Sc3PdGa5 (P-62m)

This crystal was built from Sc3PtGa5 (P-62m; itself a constructed crystal) by replacing Pt by Pd.

Method
The geometry is from r2SCAN (our DFT code, 500 eV cutoff) under symmetry constraints. Values from the hybrid HSE06 (our DFT code) and PBEsol (our DFT code) follow a separate relaxation.

Computing times, on virtual CPUs of a shared AMD EPYC server
Method | k-points | One run
r2SCAN (our DFT code) | 6×6×8 | 57 s on 1 CPU
PBEsol (our DFT code) | 6×6×8 | 34 s on 1 CPU
MS-B86bl (VASP) | 6×6×8 | not given
r2SCAN+D3(BJ) (our DFT code) | 6×6×8 | 32 s on 1 CPU
HSE06 (our DFT code) | 6×6×8 | 46 s on 8 CPUs
HISS+SOC (our DFT code) | 6×6×8 | 4.4 min on 16 CPUs
One run is the wall time to compute the 9-atom cell from scratch, at fixed geometry with those k-points, plus any analysis of its bands, orbitals and charges, which differs between methods.

The resistivity is only the part that phonons cause in a perfect, ordered crystal, by the Boltzmann equation with harmonic phonons and no thermal expansion. In tests, half of 74 compounds measured 1.1 to 2 times r2SCAN's value, or 1.2 to 2.1 times PBEsol's, in part from their defects. A quarter measured more, carbides often several times as much, and a few about a third less than was computed. The mean over directions is the inverse of the mean conductivity, and is near a polycrystal's value. HSE06 tends to make a metal's bands too wide and its moments too large, so a GGA is often nearer to measurement.

Structure
The crystal is hexagonal (P-62m). Its primitive cell in extended XYZ format, in Å:
9
Lattice="6.6213 0 0 -3.3106 5.7342 0 0 0 4.1137" pbc="T T T"
Sc 2.806 0 0
Sc 1.907 3.304 0
Sc -1.403 2.43 0
Ga 0 3.823 2.057
Ga 3.311 1.911 2.057
Ga 4.995 0 2.057
Ga 0.813 1.408 2.057
Ga -2.498 4.326 2.057
Pd 0 0 0

Properties
Property | Method and value
Formation energy (eV/atom) | r2SCAN gives −0.806, HSE06 gives −0.842, PBEsol gives −0.782
Volume per atom (Å³) | r2SCAN gives 17.35, HSE06 gives 17.48, PBEsol gives 17.01
Resistivity from phonons at 300 K (mean over directions), in μΩ cm | r2SCAN gives 29.2, PBEsol gives 28.5
Bulk modulus (GPa) | PBEsol gives 107

It has no band gap in r2SCAN, and the states at the Fermi level are mainly Sc d. It has none in HSE06 or HISS+SOC either.

Stability
At 0 K, r2SCAN finds no imaginary vibration in a supercell of 108 atoms.